Relaxed structures: P63/mmc Mg(0001) on Fm-3m Ni(111)

4 cells of Mg(0001) on 7 of Ni(111), with [2-1-10] along [2-31]; the film is strained by +3.3% and +3.3% in the plane and −1.5% along its normal. The learned potential PET-MAD placed the film on the substrate, for up to three pairs of terminations. DFT then relaxed up to 6 Å on each side of the interface, with the rest of the substrate held and the rest of the film rigid, and the same atoms of each slab alone.

The interface (Mg20Ni42), relaxed in r2SCAN+rVV10:
62
Lattice="-1.2265 6.3729 0 -4.9059 -4.2486 0 0 0 35.84" pbc="T T F"
Ni -4.906 -1.416 6.715
Ni -2.453 -1.416 6.715
Ni -3.679 0.708 6.715
Ni -1.226 0.708 6.715
Ni -4.906 2.832 6.715
Ni -2.453 2.832 6.715
Ni -1.226 4.957 6.715
Ni -4.906 -2.832 8.717
Ni -3.679 -0.708 8.717
Ni -1.226 -0.708 8.717
Ni -4.906 1.416 8.717
Ni -2.453 1.416 8.717
Ni -3.679 3.541 8.717
Ni -1.226 3.541 8.717
Ni -3.679 -2.124 10.72
Ni -4.906 0 10.72
Ni -2.453 0 10.72
Ni 0 0 10.72
Ni -3.679 2.124 10.72
Ni -1.226 2.124 10.72
Ni -2.453 4.249 10.72
Ni -4.909 -1.412 12.72
Ni -2.451 -1.415 12.727
Ni -3.679 0.708 12.712
Ni -1.231 0.704 12.719
Ni -4.901 2.832 12.719
Ni -2.454 2.834 12.73
Ni -1.227 4.954 12.73
Ni -4.912 -2.832 14.678
Ni -3.684 -0.688 14.714
Ni -1.226 -0.715 14.738
Ni -4.888 1.411 14.712
Ni -2.468 1.407 14.722
Ni -1.238 3.54 14.745
Ni -3.676 3.553 14.735
Ni -3.733 -2.087 16.639
Ni -6.08 2.144 16.638
Ni -1.239 2.067 16.668
Ni -3.672 2.159 16.745
Ni -4.924 0.008 16.753
Ni -2.454 -0.016 16.76
Ni -2.456 4.262 16.811
Mg -2.979 -2.483 18.915
Mg -0.75 -0.256 18.914
Mg -3.689 0.794 18.92
Mg -1.176 3.041 18.915
Mg -4.266 -0.975 21.465
Mg -1.847 1.193 21.466
Mg -4.928 2.21 21.463
Mg -2.449 4.352 21.485
Mg -3.065 -2.376 24.011
Mg -0.613 -0.252 24.011
Mg -3.679 0.81 24.011
Mg -1.226 2.934 24.011
Mg -4.291 -0.966 26.587
Mg -1.838 1.159 26.587
Mg -4.904 2.221 26.587
Mg -2.451 4.345 26.587
Mg -3.064 -2.378 29.163
Mg -0.611 -0.254 29.163
Mg -3.677 0.809 29.163
Mg -1.225 2.933 29.163

The strained slab of P63/mmc Mg(0001) alone (Mg20), relaxed in r2SCAN+rVV10:
20
Lattice="-1.2265 6.3729 0 -4.9059 -4.2486 0 0 0 24" pbc="T T F"
Mg -3.057 -2.379 6.866
Mg -0.606 -0.256 6.865
Mg -3.672 0.806 6.865
Mg -1.216 2.93 6.867
Mg -4.283 -0.96 9.435
Mg -1.83 1.163 9.433
Mg -4.896 2.225 9.432
Mg -2.445 4.35 9.432
Mg -3.06 -2.381 11.983
Mg -0.607 -0.256 11.983
Mg -3.673 0.806 11.983
Mg -1.22 2.93 11.983
Mg -4.285 -0.97 14.559
Mg -1.832 1.155 14.559
Mg -4.899 2.217 14.559
Mg -2.445 4.341 14.559
Mg -3.059 -2.382 17.135
Mg -0.606 -0.258 17.135
Mg -3.672 0.805 17.135
Mg -1.219 2.929 17.135
